Relaxed surfaces of HfC2Ta3 (P-3m1)

Miller indices refer to the conventional cell with roughly a = 3.1 Å, c = 10.1 Å. A slab's termination, or an adsorbate's site, needn't be the most stable one. Unless it was free, the lattice is the bulk crystal's, which may come from another functional.

A (01-12) slab (10 C, 5 Hf and 15 Ta atoms), relaxed in r2SCAN:
30
Lattice="3.1366 0 0 0 11.3865 0 0 0 25.2304" pbc="T T F"
C 0 8.545 7.419
Ta 1.568 7.111 7.497
Hf 1.568 10.213 7.731
C 0 0.562 7.843
Ta 1.568 1.95 8.266
Ta 0 4.758 8.289
Ta 0 8.305 9.707
C 1.568 9.816 9.925
Hf 0 0.054 10.184
C 1.568 1.765 10.349
Ta 1.568 5.88 10.438
Ta 0 3.29 10.696
Ta 1.568 9.496 12.093
C 0 11.011 12.4
Hf 1.568 1.296 12.615
Ta 0 6.989 12.615
C 0 2.968 12.831
Ta 1.568 4.483 13.138
Ta 0 10.689 14.534
Ta 1.568 8.099 14.793
C 1.568 0.827 14.882
Hf 0 2.538 15.046
C 1.568 4.162 15.305
Ta 0 5.674 15.523
Ta 0 9.221 16.941
Ta 1.568 0.642 16.964
C 0 2.031 17.388
Hf 1.568 3.766 17.5
Ta 1.568 6.868 17.734
C 0 5.434 17.811

A (01-12) slab with HfTa3 beyond the crystal's formula (8 C, 5 Hf and 15 Ta atoms), relaxed in r2SCAN:
28
Lattice="3.1366 0 0 0 11.3865 0 0 0 25.2304" pbc="T T F"
C 3.055 0.138 7.892
Ta 2.357 6.68 7.871
Hf 1.488 9.899 7.902
Ta 0.431 4.325 8
Ta 1.474 1.609 8.203
Ta 3.077 8.173 10.063
C 1.5 9.661 10.131
Ta 1.523 5.636 10.238
C 1.455 1.572 10.309
Hf 3.038 11.289 10.266
Ta 2.998 3.088 10.516
Ta 1.425 9.552 12.351
C 3.011 11.03 12.534
Hf 1.446 1.296 12.615
Ta 2.918 6.989 12.615
C 3.011 2.948 12.697
Ta 1.425 4.427 12.88
Ta 2.998 10.89 14.714
C 1.455 1.02 14.922
Hf 3.038 2.689 14.964
Ta 1.523 8.342 14.993
C 1.5 4.318 15.1
Ta 3.077 5.806 15.168
Ta 1.474 0.983 17.027
Ta 0.431 9.654 17.23
C 3.055 2.454 17.338
Hf 1.488 4.08 17.328
Ta 2.357 7.299 17.359

A (01-12) slab with HfTa3 beyond the crystal's formula (18 C, 10 Hf and 30 Ta atoms), relaxed in r2SCAN:
58
Lattice="3.1366 0 0 0 22.773 0 0 0 25.2304" pbc="T T F"
Ta 1.568 18.487 7.441
Ta 1.568 7.184 7.54
C 0 8.618 7.49
Hf 1.568 21.67 7.596
C 0 0.519 7.738
Hf 1.568 10.294 7.813
C 0 12.032 7.936
Ta 1.568 1.961 8.185
Ta 0 4.781 8.253
Ta 1.568 13.419 8.378
Ta 0 16.328 8.375
Ta 0 19.607 9.533
Ta 0 8.361 9.773
C 1.568 21.194 9.779
C 1.568 9.876 10.001
Hf 0 0.019 10.07
C 1.568 1.745 10.254
Hf 0 11.51 10.272
Ta 1.568 5.884 10.416
C 1.568 13.23 10.451
Ta 1.568 17.317 10.504
Ta 0 3.266 10.621
Ta 0 14.759 10.829
Ta 1.568 20.831 11.917
Ta 1.568 9.54 12.163
C 0 22.34 12.284
Hf 1.568 1.244 12.515
C 0 11.056 12.483
Ta 0 6.989 12.615
Ta 0 18.376 12.615
C 0 2.923 12.748
Hf 1.568 12.735 12.716
C 0 14.411 12.946
Ta 1.568 4.439 13.067
Ta 1.568 15.921 13.313
Ta 0 21.992 14.402
Ta 0 10.712 14.609
Ta 1.568 19.435 14.726
C 1.568 0.749 14.779
Ta 1.568 8.095 14.815
Hf 0 2.469 14.958
C 1.568 12.234 14.977
C 1.568 4.103 15.23
Hf 0 13.96 15.161
Ta 0 5.618 15.457
C 1.568 15.558 15.451
Ta 0 17.145 15.697
Ta 1.568 0.56 16.852
Ta 0 20.423 16.856
Ta 0 9.198 16.978
Ta 1.568 12.018 17.045
C 0 1.947 17.294
Hf 1.568 3.685 17.417
C 0 13.46 17.493
Hf 1.568 15.081 17.634
C 0 5.36 17.741
Ta 1.568 6.795 17.69
Ta 1.568 18.265 17.789

A (01-12) slab with Hf4 beyond the crystal's formula (16 C, 12 Hf and 24 Ta atoms), relaxed in r2SCAN:
52
Lattice="3.1366 0 0 0 22.773 0 0 0 29.3236" pbc="T T F"
Hf 0 21.927 7.258
Ta 1.568 20.606 9.346
Hf 1.568 0.913 9.362
C 0 22.137 9.385
Hf 1.568 12.882 10.238
C 0 14.487 10.316
Ta 0 18.548 10.619
Ta 1.568 15.923 10.75
Ta 0 22.101 11.503
C 1.568 0.884 11.587
Hf 0 2.595 11.761
C 1.568 4.315 11.916
Ta 0 10.957 12.175
Ta 0 5.715 12.342
Ta 1.568 8.433 12.315
C 1.568 12.433 12.387
Ta 1.568 19.833 12.613
Hf 0 14.092 12.669
C 1.568 15.774 12.838
Ta 0 17.305 13.165
Ta 1.568 0.632 13.76
C 0 2.14 13.983
Hf 1.568 3.784 14.246
C 0 5.475 14.426
Ta 1.568 12.187 14.587
Ta 1.568 6.976 14.737
Ta 0 9.581 14.662
Ta 0 20.968 14.662
C 0 13.687 14.897
Hf 1.568 15.379 15.078
C 0 17.023 15.341
Ta 1.568 18.531 15.564
Ta 0 1.858 16.158
C 1.568 3.389 16.485
Hf 0 5.071 16.655
Ta 1.568 22.102 16.711
C 1.568 6.73 16.936
Ta 1.568 10.73 17.009
Ta 0 13.448 16.981
Ta 0 8.206 17.149
C 1.568 14.848 17.408
Hf 0 16.568 17.562
C 1.568 18.279 17.737
Ta 0 19.835 17.821
Ta 1.568 3.24 18.574
Ta 0 0.615 18.704
C 0 4.676 19.008
Hf 1.568 6.28 19.086
C 0 19.798 19.938
Hf 1.568 18.25 19.961
Ta 1.568 21.33 19.977
Hf 0 20.009 22.066

A (01-12) slab with C2Hf2Ta2 beyond the crystal's formula (18 C, 10 Hf and 26 Ta atoms), relaxed in r2SCAN:
54
Lattice="3.1366 0 0 0 22.773 0 0 0 26.9363" pbc="T T F"
Hf 0 0.107 7.696
C 1.568 1.735 7.763
Ta 0 3.154 8.173
C 0 10.951 9.375
Ta 1.568 9.521 9.468
Hf 1.568 12.633 9.643
C 0 14.353 9.711
Ta 1.568 20.997 9.697
C 0 22.475 9.857
Ta 0 18.477 9.992
Hf 1.568 1.357 10.093
Ta 1.568 15.767 10.097
C 0 3.055 10.208
Ta 0 7.17 10.319
Ta 1.568 4.601 10.47
Ta 0 10.769 11.658
C 1.568 12.277 11.848
Hf 0 13.907 12.072
Ta 0 22.29 12.069
C 1.568 15.601 12.191
C 1.568 1.004 12.316
Ta 1.568 19.718 12.276
Ta 1.568 8.364 12.416
Hf 0 2.689 12.461
Ta 0 17.112 12.475
C 1.568 4.357 12.614
Ta 0 5.867 12.91
Ta 1.568 12 14.026
C 0 13.51 14.322
Ta 1.568 0.755 14.461
Ta 0 9.503 14.521
Hf 1.568 15.178 14.475
C 0 16.863 14.62
C 0 2.266 14.746
Ta 0 20.922 14.661
Hf 1.568 3.96 14.864
Ta 1.568 18.35 14.867
C 0 5.59 15.088
Ta 1.568 7.098 15.278
Ta 0 13.265 16.466
Ta 1.568 10.697 16.617
C 1.568 14.812 16.728
Ta 0 2.099 16.839
Hf 0 16.51 16.844
Ta 1.568 22.162 16.944
C 1.568 18.165 17.079
C 1.568 3.513 17.225
Ta 0 19.643 17.239
Hf 0 5.234 17.293
Ta 0 8.346 17.468
C 1.568 6.916 17.561
Ta 1.568 14.713 18.764
C 0 16.132 19.174
Hf 1.568 17.76 19.24
